Relaxed structures: In0.1875Ga0.8125Sb/In0.1875Al0.8125As0.5Sb0.5 on GaSb(001)

Each layer is strained to the substrate's lattice, and an alloy is one quasirandom cell.

A superlattice of the two layers (Al20As12Ga20In8Sb36), relaxed in r2SCAN:
96
Lattice="8.6394 0 0 0 8.6394 0 0 0 36.3419" pbc="T T T"
Ga 4.319 4.417 0.721
Ga 4.293 8.559 0.723
In 0.036 0.003 0.845
Ga 0.005 4.33 0.789
Sb 2.195 4.341 2.305
Sb 6.448 4.344 2.297
Sb 2.299 8.625 2.428
Sb 6.353 8.628 2.368
Ga 6.397 2.182 3.85
Ga 2.245 2.192 3.87
Ga 2.218 6.452 3.911
Ga 6.424 6.469 3.885
Sb 8.636 2.164 5.265
Sb 8.635 6.48 5.318
Sb 4.326 2.178 5.515
Sb 4.327 6.464 5.519
In -0.001 0.018 7.033
In 8.637 4.306 7.037
Ga 4.321 0.002 7.059
Ga 4.323 4.32 7.059
Sb 2.242 0.004 8.694
Sb 6.398 0.004 8.694
Sb 2.257 4.317 8.675
Sb 6.383 4.317 8.675
Ga 2.211 2.173 10.219
Ga 6.428 2.175 10.214
Ga 2.208 6.467 10.215
Ga 6.43 6.464 10.21
Sb 8.635 2.247 11.672
Sb 8.635 6.391 11.672
Sb 4.324 2.152 11.817
Sb 4.324 6.487 11.819
In 8.62 -0.001 13.305
Ga 4.319 4.316 13.334
Ga 8.637 4.319 13.313
Ga 4.33 0.003 13.369
Sb 2.224 0.002 14.934
Sb 2.163 4.315 14.863
Sb 6.473 4.314 14.872
Sb 6.409 0.004 14.991
Ga 2.174 2.168 16.431
Ga 2.188 6.468 16.417
Ga 6.457 2.196 16.48
Ga 6.448 6.443 16.458
Sb 0.018 6.399 17.921
Sb 0.019 2.23 17.966
Sb 4.291 2.153 18.014
Sb 4.296 6.48 18.012
Al 4.209 4.315 19.531
Al 0.112 4.337 19.572
In 0.002 8.61 19.61
Al 4.299 8.638 19.6
As 2.191 4.336 20.981
Sb 6.45 4.32 20.981
As 2.266 8.624 21.048
As 6.356 8.621 21.025
Al 2.201 2.17 22.307
Al 6.43 2.043 22.406
Al 2.268 6.472 22.371
Al 6.339 6.577 22.438
Sb 0.025 2.189 23.838
Sb 8.635 6.44 23.795
As 4.29 6.509 23.858
Sb 4.281 2.128 23.958
Al 4.326 4.466 25.281
Al 8.608 4.335 25.395
Al 4.225 8.485 25.408
In 0.092 8.611 25.53
Sb 2.194 4.438 26.843
Sb 6.418 4.356 26.931
As 2.301 8.483 26.951
Sb 6.359 8.603 27.028
In 2.309 2.073 28.35
Al 6.315 2.183 28.488
Al 2.21 6.549 28.474
Al 6.456 6.456 28.582
As 0.05 6.429 29.792
Sb 8.594 2.227 29.869
As 4.293 6.503 29.906
As 4.368 2.14 30.005
Al 4.231 4.349 31.212
Al 0.134 4.467 31.295
Al 4.326 8.613 31.327
In 0.003 8.528 31.407
As 2.223 4.372 32.677
Sb 6.459 4.379 32.67
As 2.297 8.614 32.782
As 6.351 8.586 32.796
Al 2.205 2.194 33.99
Al 6.454 2.086 34.065
Al 2.313 6.471 34.117
Al 6.328 6.552 34.223
Sb 0.028 2.228 35.52
Sb 0.026 6.422 35.529
Sb 4.308 2.172 35.612
As 4.293 6.487 35.646
